Relaxed surfaces of K2MoF5 (Pnma)

Miller indices refer to the conventional cell with roughly a = 7.4 Å, b = 5.9 Å, c = 12.5 Å. A slab's termination, or an adsorbate's site, needn't be the most stable one. Unless it was free, the lattice is the bulk crystal's, which may come from another functional.

A (001) slab (20 F, 8 K and 4 Mo atoms), relaxed in r2SCAN+rVV10 with the first 12 atoms held:
32
Lattice="5.8019 0 0 0 7.5058 0 0 0 26.6023" pbc="T T F"
K 4.351 6.387 11.331
F 1.45 5.947 11.524
F 0.03 1.235 11.74
F 2.871 1.235 11.74
F 4.351 3.508 12.828
K 1.45 3.687 13.001
K 1.45 7.44 13.601
F 4.351 7.261 13.774
F 0.03 4.988 14.863
F 2.871 4.988 14.863
F 1.45 2.194 15.079
K 4.351 2.634 15.272
F 1.45 3.909 7.987
K 4.351 4.203 8.034
F 0.004 6.271 9.022
F 2.897 6.271 9.022
F 4.351 1.698 9.213
K 1.45 1.082 9.429
Mo 1.45 5.05 9.674
F 2.915 3.786 10.429
F 5.788 3.786 10.429
Mo 4.351 2.441 11.112
Mo 4.351 6.194 15.49
F 2.915 0.034 16.173
F 5.788 0.034 16.173
Mo 1.45 1.297 16.928
K 1.45 4.836 17.173
F 4.351 5.451 17.39
F 0.004 2.518 17.581
F 2.897 2.518 17.581
F 1.45 0.155 18.615
K 4.351 0.451 18.568

A (001) slab (40 F, 16 K and 8 Mo atoms), relaxed in r2SCAN+rVV10 with the first 36 atoms held:
64
Lattice="5.8019 0 0 0 7.5058 0 0 0 38.2453" pbc="T T F"
F 4.351 3.508 12.828
K 1.45 3.687 13.001
K 1.45 7.44 13.601
F 4.351 7.261 13.774
F 0.03 4.988 14.863
F 2.871 4.988 14.863
F 1.45 2.194 15.079
K 4.351 2.634 15.272
Mo 4.351 6.194 15.486
F 0 0 16.212
F 2.901 0 16.212
Mo 1.45 1.312 16.938
K 1.45 4.871 17.152
F 4.351 5.312 17.345
F 2.931 2.518 17.561
F 5.772 2.518 17.561
F 1.45 0.245 18.65
K 4.351 0.066 18.822
K 4.351 3.819 19.423
F 1.45 3.998 19.595
F 2.931 6.271 20.684
F 5.772 6.271 20.684
F 4.351 1.559 20.9
K 1.45 1.118 21.093
Mo 1.45 5.065 21.308
F 0 3.753 22.033
F 2.901 3.753 22.033
Mo 4.351 2.441 22.759
K 4.351 6.387 22.974
F 1.45 5.947 23.167
F 0.03 1.235 23.383
F 2.871 1.235 23.383
F 4.351 3.508 24.471
K 1.45 3.687 24.644
K 1.45 7.44 25.244
F 4.351 7.261 25.417
F 1.45 3.886 7.996
K 4.351 4.212 8.019
F 0.005 6.273 8.981
F 2.896 6.273 8.981
F 4.351 1.728 9.194
K 1.45 1.092 9.387
Mo 1.45 5.064 9.66
F 2.917 3.819 10.445
F 5.786 3.819 10.445
Mo 4.351 2.46 11.098
K 4.351 6.452 11.288
F 1.45 5.999 11.488
F 0.035 1.233 11.683
F 2.865 1.233 11.683
F 0.035 4.986 26.562
F 2.865 4.986 26.562
F 1.45 2.246 26.758
K 4.351 2.699 26.957
Mo 4.351 6.213 27.147
F 2.917 0.067 27.8
F 5.786 0.067 27.8
Mo 1.45 1.311 28.586
K 1.45 4.845 28.859
F 4.351 5.481 29.051
F 0.005 2.52 29.264
F 2.896 2.52 29.264
F 1.45 0.133 30.249
K 4.351 0.459 30.226
